Relaxed structures from a DFT study of these cases:
- the reaction Si(nPr)Cl3 → SiC3H7Cl2* + Cl* (Si(nPr)Cl3 = trichloro(propyl)silane) on bare Cu(111)
- the reaction Si(nPr)Cl3 → Si(nPr)Cl2* + Cl* (Si(nPr)Cl3 = trichloro(propyl)silane) on bare Cu(111)
- trichloro(propyl)silane adsorbed on bare Cu(111)

They can include metastable forms and reference structures, such as a clean host or a free molecule. Learned potentials proposed many of the starting structures, and made any amorphous part.

A slab (C3Cl3Cu64H7Si), relaxed in r2SCAN+rVV10 with the first 32 atoms held:
78
Lattice="10.07 0 0 -5.035 8.7209 0 0 0 27.5" pbc="T T F"
Cu 0 1.454 6
Cu 2.518 1.454 6
Cu 5.035 1.454 6
Cu 7.552 1.454 6
Cu -1.259 3.634 6
Cu 1.259 3.634 6
Cu 3.776 3.634 6
Cu 6.294 3.634 6
Cu -2.518 5.814 6
Cu 0 5.814 6
Cu 2.518 5.814 6
Cu 5.035 5.814 6
Cu -3.776 7.994 6
Cu -1.259 7.994 6
Cu 1.259 7.994 6
Cu 3.776 7.994 6
Cu 1.259 0.727 8.056
Cu 3.776 0.727 8.056
Cu 6.294 0.727 8.056
Cu 8.811 0.727 8.056
Cu 0 2.907 8.056
Cu 2.518 2.907 8.056
Cu 5.035 2.907 8.056
Cu 7.552 2.907 8.056
Cu -1.259 5.087 8.056
Cu 1.259 5.087 8.056
Cu 3.776 5.087 8.056
Cu 6.294 5.087 8.056
Cu -2.518 7.267 8.056
Cu 0 7.267 8.056
Cu 2.518 7.267 8.056
Cu 5.035 7.267 8.056
Cu 2.513 0.006 10.111
Cu 5.024 0.003 10.107
Cu 7.545 0.007 10.096
Cu 10.06 0.006 10.094
Cu 1.251 2.184 10.103
Cu 3.766 2.184 10.103
Cu 6.287 2.185 10.098
Cu 8.802 2.186 10.098
Cu -0.011 4.363 10.095
Cu 2.509 4.365 10.1
Cu 5.028 4.364 10.098
Cu 7.544 4.364 10.098
Cu -1.267 6.548 10.106
Cu 1.25 6.545 10.098
Cu 3.768 6.546 10.099
Cu 6.285 6.544 10.096
Cu -0.016 1.46 12.132
Cu 5.031 1.465 12.13
Cu 7.543 1.46 12.139
Cu -1.27 3.639 12.138
Cu 1.246 3.644 12.133
Cu 3.767 3.644 12.131
Cu 6.285 3.639 12.139
Cu -2.533 5.813 12.132
Cu -0.006 5.812 12.128
Cu 2.506 5.82 12.136
Cu 5.023 5.819 12.132
Cu -3.794 7.998 12.121
Cu 1.259 7.999 12.127
Cu 3.765 8.002 12.133
Cu 2.504 1.464 12.15
Cu -1.268 7.997 12.162
H -4.351 8.018 14.613
H 4.292 5.837 14.699
H -3.282 5.839 15.06
Cl -0.866 7.782 15.088
Cl 2.459 1.888 15.322
C -4.044 7.768 15.641
H 4.807 4.507 15.738
C 4.737 5.594 15.671
C 6.105 6.248 15.814
Si -2.48 8.677 15.997
H 5.259 8.198 16.298
H 4.048 5.943 16.444
H 6.535 5.998 16.789
Cl -2.09 8.716 17.998

A slab (C3Cl3Cu64H7Si), relaxed in r2SCAN+rVV10 with the first 32 atoms held:
78
Lattice="10.07 0 0 -5.035 8.7209 0 0 0 27.5" pbc="T T F"
Cu 0 1.454 6
Cu 2.518 1.454 6
Cu 5.035 1.454 6
Cu 7.552 1.454 6
Cu -1.259 3.634 6
Cu 1.259 3.634 6
Cu 3.776 3.634 6
Cu 6.294 3.634 6
Cu -2.518 5.814 6
Cu 0 5.814 6
Cu 2.518 5.814 6
Cu 5.035 5.814 6
Cu -3.776 7.994 6
Cu -1.259 7.994 6
Cu 1.259 7.994 6
Cu 3.776 7.994 6
Cu 1.259 0.727 8.056
Cu 3.776 0.727 8.056
Cu 6.294 0.727 8.056
Cu 8.811 0.727 8.056
Cu 0 2.907 8.056
Cu 2.518 2.907 8.056
Cu 5.035 2.907 8.056
Cu 7.552 2.907 8.056
Cu -1.259 5.087 8.056
Cu 1.259 5.087 8.056
Cu 3.776 5.087 8.056
Cu 6.294 5.087 8.056
Cu -2.518 7.267 8.056
Cu 0 7.267 8.056
Cu 2.518 7.267 8.056
Cu 5.035 7.267 8.056
Cu 0.003 0.009 10.104
Cu 5.024 0.004 10.09
Cu 7.543 0.008 10.089
Cu -1.25 2.176 10.106
Cu 1.252 2.172 10.104
Cu 3.754 2.17 10.124
Cu 6.283 2.188 10.084
Cu -0.011 4.377 10.108
Cu 2.513 4.363 10.091
Cu 5.031 4.365 10.087
Cu 7.538 4.381 10.107
Cu -1.271 6.532 10.097
Cu 1.244 6.544 10.104
Cu 3.775 6.548 10.085
Cu -3.769 6.563 10.142
Cu -2.514 8.718 10.13
Cu 5.036 1.46 12.138
Cu 7.523 1.467 12.117
Cu -1.287 3.641 12.108
Cu 3.775 3.647 12.126
Cu 6.271 3.632 12.121
Cu 1.258 3.659 12.088
Cu 2.529 5.818 12.12
Cu 5.008 5.808 12.12
Cu -1.214 7.958 12.147
Cu 1.271 8.016 12.12
Cu 3.739 7.987 12.1
Cu -0.069 1.494 12.165
Cu 2.547 1.477 12.187
Cu -2.535 5.803 12.214
Cu 0.006 5.816 12.181
Cu -3.799 7.978 12.175
Cl 1.154 0.797 14.016
Si -0.948 7.049 14.264
H 5.182 1.2 14.396
Cl 0.644 5.72 14.828
Cl -2.647 5.923 14.899
H 6.313 0.171 15.256
C 5.348 0.682 15.357
H 3.26 0.176 15.621
C -0.807 8.39 15.573
H 6.222 2.446 16.265
C 5.422 1.729 16.459
H 4.482 2.281 16.532
H -0.671 7.859 16.523
H 5.612 1.262 17.429

A slab (C3Cl3Cu64H7Si), relaxed in r2SCAN+rVV10 with the first 32 atoms held:
78
Lattice="10.07 0 0 -5.035 8.7209 0 0 0 27.5" pbc="T T F"
Cu 0 1.454 6
Cu 2.518 1.454 6
Cu 5.035 1.454 6
Cu 7.552 1.454 6
Cu -1.259 3.634 6
Cu 1.259 3.634 6
Cu 3.776 3.634 6
Cu 6.294 3.634 6
Cu -2.518 5.814 6
Cu 0 5.814 6
Cu 2.518 5.814 6
Cu 5.035 5.814 6
Cu -3.776 7.994 6
Cu -1.259 7.994 6
Cu 1.259 7.994 6
Cu 3.776 7.994 6
Cu 1.259 0.727 8.056
Cu 3.776 0.727 8.056
Cu 6.294 0.727 8.056
Cu 8.811 0.727 8.056
Cu 0 2.907 8.056
Cu 2.518 2.907 8.056
Cu 5.035 2.907 8.056
Cu 7.552 2.907 8.056
Cu -1.259 5.087 8.056
Cu 1.259 5.087 8.056
Cu 3.776 5.087 8.056
Cu 6.294 5.087 8.056
Cu -2.518 7.267 8.056
Cu 0 7.267 8.056
Cu 2.518 7.267 8.056
Cu 5.035 7.267 8.056
Cu 2.511 0.005 10.099
Cu 5.026 0.005 10.098
Cu 7.546 0.005 10.113
Cu 10.06 0.001 10.106
Cu 1.253 2.186 10.096
Cu 3.769 2.185 10.098
Cu 6.287 2.185 10.103
Cu 8.801 2.186 10.102
Cu -0.008 4.366 10.099
Cu 2.51 4.363 10.095
Cu 5.027 4.365 10.095
Cu 7.545 4.366 10.1
Cu -1.267 6.545 10.101
Cu 1.25 6.545 10.099
Cu 3.768 6.547 10.106
Cu 6.287 6.544 10.1
Cu -0.006 1.463 12.124
Cu 2.509 1.46 12.133
Cu 5.023 1.459 12.131
Cu 7.541 1.466 12.149
Cu -1.267 3.645 12.135
Cu 1.249 3.64 12.136
Cu 3.767 3.64 12.132
Cu 6.282 3.645 12.133
Cu -2.526 5.82 12.141
Cu -0.011 5.819 12.142
Cu 2.502 5.811 12.125
Cu 5.03 5.814 12.132
Cu -3.779 7.998 12.134
Cu -1.269 7.999 12.139
Cu 1.24 7.997 12.131
Cu 3.768 7.998 12.16
H 0.299 1.848 14.625
H 2.914 1.784 14.699
H -3.551 8.444 14.994
Cl 3.566 7.543 15.092
Cl 7.232 1.825 15.359
C 0.343 1.43 15.643
H 3.717 0.557 15.68
C 2.866 1.24 15.65
C 1.547 0.491 15.775
Si 8.781 0.654 16.009
H 0.44 2.29 16.318
H 2.984 1.973 16.452
H -3.524 8.68 16.732
Cl 8.551 0.342 18.012

A slab (C3Cl3Cu64H7Si), relaxed in r2SCAN+rVV10 with the first 32 atoms held:
78
Lattice="10.07 0 0 -5.035 8.7209 0 0 0 27.5" pbc="T T F"
Cu 0 1.454 6
Cu 2.518 1.454 6
Cu 5.035 1.454 6
Cu 7.552 1.454 6
Cu -1.259 3.634 6
Cu 1.259 3.634 6
Cu 3.776 3.634 6
Cu 6.294 3.634 6
Cu -2.518 5.814 6
Cu 0 5.814 6
Cu 2.518 5.814 6
Cu 5.035 5.814 6
Cu -3.776 7.994 6
Cu -1.259 7.994 6
Cu 1.259 7.994 6
Cu 3.776 7.994 6
Cu 1.259 0.727 8.056
Cu 3.776 0.727 8.056
Cu 6.294 0.727 8.056
Cu 8.811 0.727 8.056
Cu 0 2.907 8.056
Cu 2.518 2.907 8.056
Cu 5.035 2.907 8.056
Cu 7.552 2.907 8.056
Cu -1.259 5.087 8.056
Cu 1.259 5.087 8.056
Cu 3.776 5.087 8.056
Cu 6.294 5.087 8.056
Cu -2.518 7.267 8.056
Cu 0 7.267 8.056
Cu 2.518 7.267 8.056
Cu 5.035 7.267 8.056
Cu 2.509 0.005 10.1
Cu 5.027 0.005 10.098
Cu 7.544 0.004 10.097
Cu 10.061 0.006 10.1
Cu 1.25 2.186 10.101
Cu 3.767 2.184 10.097
Cu 6.285 2.183 10.096
Cu 8.803 2.185 10.099
Cu -0.007 4.366 10.1
Cu 2.508 4.364 10.1
Cu 5.025 4.369 10.105
Cu 7.546 4.368 10.098
Cu -1.267 6.547 10.101
Cu 1.249 6.547 10.095
Cu 3.77 6.543 10.108
Cu 6.283 6.544 10.113
Cu -0.012 1.462 12.142
Cu 2.506 1.461 12.14
Cu 5.023 1.461 12.135
Cu 7.543 1.459 12.133
Cu -1.265 3.638 12.133
Cu 1.246 3.639 12.142
Cu 3.76 3.632 12.129
Cu 6.291 3.634 12.118
Cu -2.521 5.821 12.14
Cu -0.008 5.82 12.138
Cu 2.497 5.82 12.127
Cu -3.787 8.009 12.134
Cu -1.267 8.006 12.132
Cu 1.247 8 12.134
Cu 3.764 8.005 12.132
Cu 5.024 5.817 12.164
H 7.427 3.418 14.636
H 7.13 0.835 14.715
H 5.201 2.447 15.026
Cl 4.669 5.565 15.082
Cl -2.241 6.5 15.417
H 5.828 0.141 15.684
C 6.588 0.925 15.665
C 7.019 3.413 15.659
C 5.966 2.309 15.799
Si 6.443 5.124 16.032
H 7.872 3.227 16.323
H 7.302 0.731 16.469
H 5.451 2.393 16.762
Cl 6.115 5.377 18.028

A slab (C3Cl3Cu64H7Si), relaxed in r2SCAN+rVV10 with the first 32 atoms held:
78
Lattice="10.07 0 0 -5.035 8.7209 0 0 0 27.5" pbc="T T F"
Cu 0 1.454 6
Cu 2.518 1.454 6
Cu 5.035 1.454 6
Cu 7.552 1.454 6
Cu -1.259 3.634 6
Cu 1.259 3.634 6
Cu 3.776 3.634 6
Cu 6.294 3.634 6
Cu -2.518 5.814 6
Cu 0 5.814 6
Cu 2.518 5.814 6
Cu 5.035 5.814 6
Cu -3.776 7.994 6
Cu -1.259 7.994 6
Cu 1.259 7.994 6
Cu 3.776 7.994 6
Cu 1.259 0.727 8.056
Cu 3.776 0.727 8.056
Cu 6.294 0.727 8.056
Cu 8.811 0.727 8.056
Cu 0 2.907 8.056
Cu 2.518 2.907 8.056
Cu 5.035 2.907 8.056
Cu 7.552 2.907 8.056
Cu -1.259 5.087 8.056
Cu 1.259 5.087 8.056
Cu 3.776 5.087 8.056
Cu 6.294 5.087 8.056
Cu -2.518 7.267 8.056
Cu 0 7.267 8.056
Cu 2.518 7.267 8.056
Cu 5.035 7.267 8.056
Cu 2.511 0.018 10.108
Cu 5.039 0.01 10.134
Cu 10.065 0.003 10.086
Cu -1.263 2.188 10.081
Cu 1.266 2.183 10.103
Cu 3.771 2.168 10.095
Cu 6.275 2.185 10.11
Cu -0.003 4.378 10.109
Cu 2.518 4.371 10.11
Cu 5.024 4.36 10.095
Cu 7.542 4.363 10.09
Cu -1.252 6.539 10.106
Cu 1.251 6.543 10.11
Cu 3.76 6.533 10.116
Cu 6.287 6.543 10.087
Cu 2.502 8.717 10.108
Cu -0.02 1.458 12.115
Cu 7.568 1.471 12.112
Cu -1.275 3.634 12.121
Cu 1.235 3.626 12.104
Cu 3.775 3.615 12.132
Cu 6.303 3.657 12.12
Cu -2.536 5.818 12.123
Cu 5.041 5.818 12.135
Cu -3.79 7.991 12.118
Cu -1.297 7.999 12.106
Cu 3.8 8.015 12.112
Cu 2.497 1.454 12.203
Cu 5.036 1.468 12.199
Cu -0.044 5.804 12.184
Cu 2.54 5.8 12.173
Cu 1.266 8.028 12.162
Cl 1.249 6.577 14.031
Si 3.794 2.809 14.262
H 4.753 5.689 14.33
Cl 5.465 1.602 14.842
Cl 2.172 1.576 14.896
C 4.856 5.259 15.345
H 5.855 4.81 15.375
C 3.787 4.189 15.536
H 2.788 4.639 15.498
H 5.518 7.152 16.168
H 3.775 6.881 16.283
C 4.751 6.396 16.351
H 3.889 3.707 16.516
H 4.874 6.028 17.372

A slab (C3Cl3Cu64H7Si), relaxed in r2SCAN+rVV10 with the first 32 atoms held:
78
Lattice="10.07 0 0 -5.035 8.7209 0 0 0 27.5" pbc="T T F"
Cu 0 1.454 6
Cu 2.518 1.454 6
Cu 5.035 1.454 6
Cu 7.552 1.454 6
Cu -1.259 3.634 6
Cu 1.259 3.634 6
Cu 3.776 3.634 6
Cu 6.294 3.634 6
Cu -2.518 5.814 6
Cu 0 5.814 6
Cu 2.518 5.814 6
Cu 5.035 5.814 6
Cu -3.776 7.994 6
Cu -1.259 7.994 6
Cu 1.259 7.994 6
Cu 3.776 7.994 6
Cu 1.259 0.727 8.056
Cu 3.776 0.727 8.056
Cu 6.294 0.727 8.056
Cu 8.811 0.727 8.056
Cu 0 2.907 8.056
Cu 2.518 2.907 8.056
Cu 5.035 2.907 8.056
Cu 7.552 2.907 8.056
Cu -1.259 5.087 8.056
Cu 1.259 5.087 8.056
Cu 3.776 5.087 8.056
Cu 6.294 5.087 8.056
Cu -2.518 7.267 8.056
Cu 0 7.267 8.056
Cu 2.518 7.267 8.056
Cu 5.035 7.267 8.056
Cu 5.016 0.013 10.133
Cu 7.543 0.004 10.085
Cu 10.061 0.005 10.088
Cu 1.252 2.185 10.083
Cu 3.771 2.178 10.094
Cu 6.273 2.192 10.13
Cu 8.803 2.186 10.085
Cu -0.008 4.378 10.104
Cu 2.527 4.356 10.1
Cu 5.034 4.365 10.092
Cu 7.533 4.371 10.135
Cu -3.77 6.54 10.114
Cu -1.261 6.543 10.106
Cu 1.241 6.537 10.108
Cu 3.766 6.542 10.088
Cu -2.514 8.717 10.114
Cu -0.015 1.458 12.132
Cu 2.477 1.467 12.117
Cu 7.556 1.451 12.119
Cu -1.257 3.603 12.106
Cu 1.255 3.622 12.111
Cu 3.773 3.633 12.132
Cu 2.524 5.817 12.124
Cu 5.01 5.841 12.113
Cu -3.823 8.02 12.12
Cu 1.285 8.011 12.103
Cu 3.766 8.006 12.13
Cu 5.021 1.46 12.213
Cu 6.281 3.643 12.21
Cu -2.551 5.822 12.171
Cu 0.032 5.792 12.171
Cu -1.285 8.026 12.166
Cl -1.2 6.538 14.019
Si 4.483 3.265 14.263
H 2.511 5.592 14.295
Cl 4.716 1.244 14.894
Cl 6.344 4.103 14.88
C 2.92 5.444 15.314
H 2.345 3.358 15.417
H 3.832 6.05 15.353
C 3.253 3.968 15.5
H 1.663 7.01 16.127
H 0.964 5.393 16.24
C 1.895 5.96 16.313
H 3.675 3.79 16.497
H 2.265 5.87 17.337

A slab (C3Cl3Cu64H7Si), relaxed in r2SCAN+rVV10 with the first 32 atoms held:
78
Lattice="10.07 0 0 -5.035 8.7209 0 0 0 27.5" pbc="T T F"
Cu 0 1.454 6
Cu 2.518 1.454 6
Cu 5.035 1.454 6
Cu 7.552 1.454 6
Cu -1.259 3.634 6
Cu 1.259 3.634 6
Cu 3.776 3.634 6
Cu 6.294 3.634 6
Cu -2.518 5.814 6
Cu 0 5.814 6
Cu 2.518 5.814 6
Cu 5.035 5.814 6
Cu -3.776 7.994 6
Cu -1.259 7.994 6
Cu 1.259 7.994 6
Cu 3.776 7.994 6
Cu 1.259 0.727 8.056
Cu 3.776 0.727 8.056
Cu 6.294 0.727 8.056
Cu 8.811 0.727 8.056
Cu 0 2.907 8.056
Cu 2.518 2.907 8.056
Cu 5.035 2.907 8.056
Cu 7.552 2.907 8.056
Cu -1.259 5.087 8.056
Cu 1.259 5.087 8.056
Cu 3.776 5.087 8.056
Cu 6.294 5.087 8.056
Cu -2.518 7.267 8.056
Cu 0 7.267 8.056
Cu 2.518 7.267 8.056
Cu 5.035 7.267 8.056
Cu 10.066 0.003 10.088
Cu 1.248 2.182 10.085
Cu 3.765 2.197 10.112
Cu 6.291 2.198 10.115
Cu 8.808 2.182 10.086
Cu 5.028 4.35 10.099
Cu -0.006 4.388 10.111
Cu 2.521 4.364 10.109
Cu 7.536 4.361 10.107
Cu 3.778 6.543 10.088
Cu 6.28 6.544 10.09
Cu -1.26 6.551 10.109
Cu 1.246 6.551 10.111
Cu -2.507 8.715 10.117
Cu -0.006 8.718 10.107
Cu 2.493 8.716 10.113
Cu -0.009 1.455 12.13
Cu 2.491 1.467 12.118
Cu 5.024 1.481 12.099
Cu 7.561 1.464 12.118
Cu -1.261 3.622 12.113
Cu 1.242 3.623 12.113
Cu -2.543 5.819 12.093
Cu 2.525 5.824 12.099
Cu 5.021 5.804 12.136
Cu -3.801 8.003 12.128
Cu 3.782 8.003 12.118
Cu 3.756 3.638 12.21
Cu 6.29 3.642 12.214
Cu -0.01 5.77 12.178
Cu -1.306 8.031 12.178
Cu 1.294 8.029 12.184
Cl -0.017 7.267 14.015
Si 5.052 4.97 14.265
H -3.559 7.561 14.273
Cl 6.678 3.749 14.916
Cl 3.377 3.839 14.934
H 4.185 7.01 15.246
C -3.739 7.313 15.339
C 5.094 6.429 15.451
H 0.336 0.488 15.74
H -2.851 6.756 15.654
H 2.084 0.498 16.003
C -3.857 8.619 16.11
H 4.996 6.025 16.466
H -4.018 8.433 17.175
